Relaxed structures from a DFT study of P substituting for Ni at the Σ5 (310)[001] symmetric tilt grain boundary in CsCl-type NiAl

They can include metastable forms and reference structures, such as a clean host or a free molecule. Learned potentials proposed many of the starting structures, and made any amorphous part.

A slab (Al84Ni83P), relaxed in r2SCAN with the first 24 atoms held:
168
Lattice="8.5913 0 0 0 9.056 0 0 0 38.56" pbc="T T F"
Al 1.433 8.987 15.665
Al 4.297 8.987 15.665
Al 7.16 8.987 15.665
Al 1.433 2.622 16.239
Al 4.297 2.622 16.239
Al 7.16 2.622 16.239
Ni 0.001 7.125 16.329
Ni 2.865 7.125 16.329
Ni 5.728 7.125 16.329
Ni 0.001 0.925 17.533
Ni 2.865 0.925 17.533
Ni 5.728 0.925 17.533
Al 1.433 5.325 17.505
Al 4.297 5.325 17.505
Al 7.16 5.325 17.505
Ni 0.001 7.131 18.692
Ni 2.865 7.131 18.692
Ni 5.728 7.131 18.692
Al 1.433 2.632 18.786
Al 4.297 2.632 18.786
Al 7.16 2.632 18.786
Al 1.433 8.985 19.389
Al 4.297 8.985 19.389
Al 7.16 8.985 19.389
Al 1.435 8.825 6.5
Al 4.298 8.826 6.5
Al 7.162 8.825 6.5
Ni 0.001 4.575 6.643
Ni 2.865 4.575 6.643
Ni 5.729 4.575 6.643
Al 1.434 2.725 7.248
Al 4.298 2.725 7.248
Al 7.161 2.725 7.248
Ni 0.002 7.136 7.399
Ni 2.866 7.136 7.399
Ni 5.73 7.136 7.399
Ni 0.002 0.878 8.125
Ni 2.866 0.878 8.126
Ni 5.73 0.878 8.126
Al 1.434 5.374 8.338
Al 4.298 5.374 8.339
Al 7.161 5.374 8.338
Ni 0.002 3.506 9.208
Ni 2.866 3.506 9.208
Ni 5.729 3.506 9.209
Al 1.434 8.079 9.167
Al 4.298 8.079 9.167
Al 7.162 8.079 9.167
Al 1.434 1.693 10.019
Al 4.298 1.692 10.019
Al 7.162 1.693 10.019
Ni 0.002 6.284 10.15
Ni 2.865 6.284 10.15
Ni 5.729 6.284 10.15
Al 1.434 4.437 10.986
Al 4.298 4.437 10.986
Al 7.161 4.437 10.986
Ni 0.002 8.958 10.995
Ni 2.866 8.958 10.995
Ni 5.73 8.957 10.995
Ni 0.002 2.599 11.845
Ni 2.866 2.599 11.845
Ni 5.73 2.599 11.844
Al 1.433 7.18 11.937
Al 4.297 7.18 11.936
Al 7.161 7.18 11.937
Al 1.433 0.805 12.777
Al 4.297 0.805 12.777
Al 7.161 0.805 12.777
Ni 0.002 5.354 12.795
Ni 2.865 5.354 12.795
Ni 5.729 5.354 12.795
Al 1.434 3.539 13.663
Al 4.298 3.539 13.664
Al 7.161 3.539 13.663
Ni 0.002 8.096 13.778
Ni 2.866 8.096 13.777
Ni 5.729 8.096 13.777
Ni 0.001 1.693 14.533
Ni 2.865 1.692 14.533
Ni 5.729 1.692 14.532
Al 1.433 6.258 14.605
Al 4.297 6.258 14.604
Al 7.161 6.258 14.605
Ni 0.001 4.486 15.504
Ni 2.865 4.486 15.504
Ni 5.729 4.486 15.505
Ni 0.001 4.505 19.496
Ni 2.865 4.506 19.499
Ni 5.729 4.506 19.501
Al 1.434 6.268 20.427
Al 4.297 6.268 20.427
Al 7.161 6.268 20.427
Ni 0.002 1.7 20.487
Ni 2.866 1.698 20.484
Ni 5.727 1.699 20.485
Al 1.435 3.561 21.345
Al 4.296 3.56 21.346
Al 7.161 3.561 21.345
Ni 0.003 8.09 21.279
Ni 2.866 8.089 21.275
Ni 5.728 8.089 21.276
Al 1.438 0.815 22.247
Al 7.158 0.815 22.246
Ni 0.003 5.363 22.234
Ni 2.865 5.364 22.235
Ni 5.729 5.364 22.234
Al 4.296 0.814 22.251
Ni 0.004 2.637 23.144
Ni 5.729 2.64 23.148
Al 1.436 7.171 23.127
Al 4.297 7.175 23.126
Al 7.161 7.172 23.123
Ni 2.865 2.642 23.152
Ni 0.004 8.965 24.022
Ni 2.865 8.97 24.049
Ni 5.731 8.971 24.047
Al 1.433 4.458 24.056
Al 4.298 4.457 24.051
Al 7.165 4.455 24.05
Al 1.433 1.738 24.945
Al 4.298 1.739 24.946
Al 7.167 1.735 24.942
Ni 5.735 6.262 24.946
Ni 2.867 6.267 24.958
Ni 8.589 6.267 24.961
Al 7.163 8.075 25.849
Ni 5.736 3.542 25.854
Ni 8.587 3.542 25.866
Ni 2.87 3.554 25.864
Al 1.431 8.069 25.854
Al 4.303 8.072 25.854
Ni 0.003 0.849 26.742
Ni 2.861 0.844 26.741
Ni 5.741 0.856 26.741
Al 7.154 5.345 26.788
Al 1.426 5.354 26.787
Al 4.316 5.354 26.773
Al 1.43 2.666 27.662
Al 4.306 2.655 27.672
Al 7.169 2.656 27.692
Ni 2.883 7.149 27.658
Ni 5.739 7.157 27.659
Ni 8.57 7.16 27.66
Al 1.43 8.973 28.519
Al 4.311 8.995 28.52
Al 7.158 9.009 28.528
Ni 2.913 4.488 28.608
Ni 5.72 4.456 28.671
Ni 8.552 4.471 28.666
Ni 2.849 1.713 29.414
Ni 0.056 1.744 29.519
Ni 5.734 1.732 29.458
Al 1.424 6.297 29.52
Al 4.319 6.276 29.557
Al 7.146 6.272 29.569
Ni 2.904 8.076 30.205
Ni 8.548 8.104 30.207
Al 1.473 3.608 30.3
Ni 5.723 8.124 30.252
Al 4.254 3.508 30.439
Al 7.151 3.486 30.456
Al 1.445 0.521 31.267
Al 4.239 0.685 31.307
Al 7.168 0.727 31.287
Ni 2.652 2.436 31.958
Ni 5.59 2.431 31.996
P 0.312 2.508 32.112

A slab (Al84Ni83P), relaxed in r2SCAN with the first 24 atoms held:
168
Lattice="8.5913 0 0 0 9.056 0 0 0 38.56" pbc="T T F"
Al 1.433 8.987 15.665
Al 4.297 8.987 15.665
Al 7.16 8.987 15.665
Al 1.433 2.622 16.239
Al 4.297 2.622 16.239
Al 7.16 2.622 16.239
Ni 0.001 7.125 16.329
Ni 2.865 7.125 16.329
Ni 5.728 7.125 16.329
Ni 0.001 0.925 17.533
Ni 2.865 0.925 17.533
Ni 5.728 0.925 17.533
Al 1.433 5.325 17.505
Al 4.297 5.325 17.505
Al 7.16 5.325 17.505
Ni 0.001 7.131 18.692
Ni 2.865 7.131 18.692
Ni 5.728 7.131 18.692
Al 1.433 2.632 18.786
Al 4.297 2.632 18.786
Al 7.16 2.632 18.786
Al 1.433 8.985 19.389
Al 4.297 8.985 19.389
Al 7.16 8.985 19.389
Al 1.434 8.825 6.5
Al 4.298 8.825 6.5
Al 7.162 8.825 6.5
Ni 0.001 4.575 6.643
Ni 2.865 4.575 6.643
Ni 5.729 4.575 6.643
Al 1.434 2.725 7.248
Al 4.298 2.725 7.248
Al 7.161 2.725 7.248
Ni 0.002 7.136 7.399
Ni 2.866 7.136 7.399
Ni 5.73 7.136 7.399
Ni 0.002 0.877 8.125
Ni 2.866 0.878 8.125
Ni 5.729 0.877 8.125
Al 1.434 5.374 8.338
Al 4.298 5.374 8.338
Al 7.161 5.374 8.339
Ni 0.002 3.506 9.209
Ni 2.866 3.506 9.208
Ni 5.73 3.506 9.209
Al 1.434 8.079 9.167
Al 4.298 8.079 9.167
Al 7.162 8.079 9.167
Al 1.434 1.692 10.019
Al 4.298 1.692 10.019
Al 7.162 1.692 10.019
Ni 0.002 6.283 10.15
Ni 2.865 6.284 10.15
Ni 5.729 6.283 10.15
Al 1.434 4.437 10.986
Al 4.298 4.437 10.986
Al 7.161 4.437 10.986
Ni 0.002 8.957 10.995
Ni 2.866 8.957 10.995
Ni 5.729 8.957 10.995
Ni 0.002 2.599 11.844
Ni 2.866 2.599 11.845
Ni 5.73 2.599 11.845
Al 1.434 7.18 11.937
Al 4.297 7.179 11.937
Al 7.161 7.179 11.936
Al 1.433 0.805 12.777
Al 4.297 0.805 12.777
Al 7.161 0.805 12.777
Ni 0.002 5.354 12.795
Ni 2.865 5.354 12.795
Ni 5.729 5.354 12.795
Al 1.433 3.539 13.664
Al 4.298 3.539 13.663
Al 7.161 3.539 13.664
Ni 0.002 8.096 13.777
Ni 2.866 8.096 13.778
Ni 5.729 8.096 13.777
Ni 0.001 1.692 14.533
Ni 2.865 1.693 14.533
Ni 5.729 1.692 14.533
Al 1.433 6.258 14.605
Al 4.297 6.258 14.604
Al 7.161 6.258 14.605
Ni 0.001 4.486 15.505
Ni 2.865 4.486 15.504
Ni 5.729 4.486 15.504
Ni 0.002 4.506 19.501
Ni 2.865 4.505 19.496
Ni 5.729 4.506 19.499
Al 1.434 6.268 20.427
Al 4.297 6.268 20.427
Al 7.16 6.268 20.427
Ni -0.001 1.699 20.485
Ni 2.866 1.7 20.487
Ni 5.73 1.698 20.484
Al 1.434 3.561 21.345
Al 4.298 3.561 21.346
Al 7.16 3.56 21.346
Ni 0 8.089 21.276
Ni 2.866 8.09 21.279
Ni 5.73 8.089 21.275
Al 1.43 0.815 22.246
Al 4.302 0.815 22.247
Ni 0.002 5.364 22.234
Ni 2.867 5.363 22.235
Ni 5.729 5.364 22.235
Al 7.16 0.814 22.251
Ni 0.002 2.64 23.148
Ni 2.868 2.637 23.145
Al 1.433 7.173 23.123
Al 4.3 7.171 23.128
Al 7.161 7.175 23.127
Ni 5.729 2.642 23.152
Ni 0.004 8.971 24.048
Ni 2.867 8.965 24.023
Ni 5.728 8.97 24.049
Al 1.437 4.455 24.051
Al 4.296 4.458 24.056
Al 7.161 4.457 24.051
Al 1.439 1.736 24.942
Al 4.297 1.738 24.945
Al 7.161 1.739 24.946
Ni 0.007 6.262 24.946
Ni 2.862 6.267 24.961
Ni 5.731 6.267 24.959
Al 1.435 8.075 25.85
Ni 0.008 3.542 25.854
Ni 2.86 3.542 25.866
Ni 5.733 3.554 25.864
Al 4.294 8.069 25.855
Al 7.167 8.073 25.855
Ni 2.867 0.849 26.741
Ni 5.725 0.845 26.742
Ni 0.014 0.856 26.742
Al 1.427 5.346 26.789
Al 4.29 5.354 26.787
Al 7.179 5.354 26.774
Al 1.441 2.656 27.692
Al 4.293 2.666 27.663
Al 7.17 2.656 27.672
Ni 5.746 7.149 27.659
Ni 0.011 7.157 27.66
Ni 2.843 7.161 27.66
Al 1.431 9.009 28.529
Al 4.294 8.973 28.519
Al 7.174 8.995 28.521
Ni 5.777 4.488 28.61
Ni 2.825 4.471 28.666
Ni 8.583 4.456 28.671
Ni 5.712 1.713 29.414
Ni 0.006 1.732 29.457
Ni 2.918 1.745 29.52
Al 4.288 6.297 29.52
Al 1.418 6.273 29.569
Al 7.182 6.276 29.558
Ni 2.82 8.104 30.208
Ni 5.769 8.076 30.206
Al 4.337 3.609 30.301
Ni 8.586 8.125 30.252
Al 7.118 3.505 30.441
Al 1.422 3.487 30.455
Al 4.308 0.521 31.268
Al 1.44 0.726 31.286
Al 7.104 0.689 31.307
Ni 5.511 2.437 31.961
Ni 8.461 2.433 31.999
P 3.171 2.507 32.11
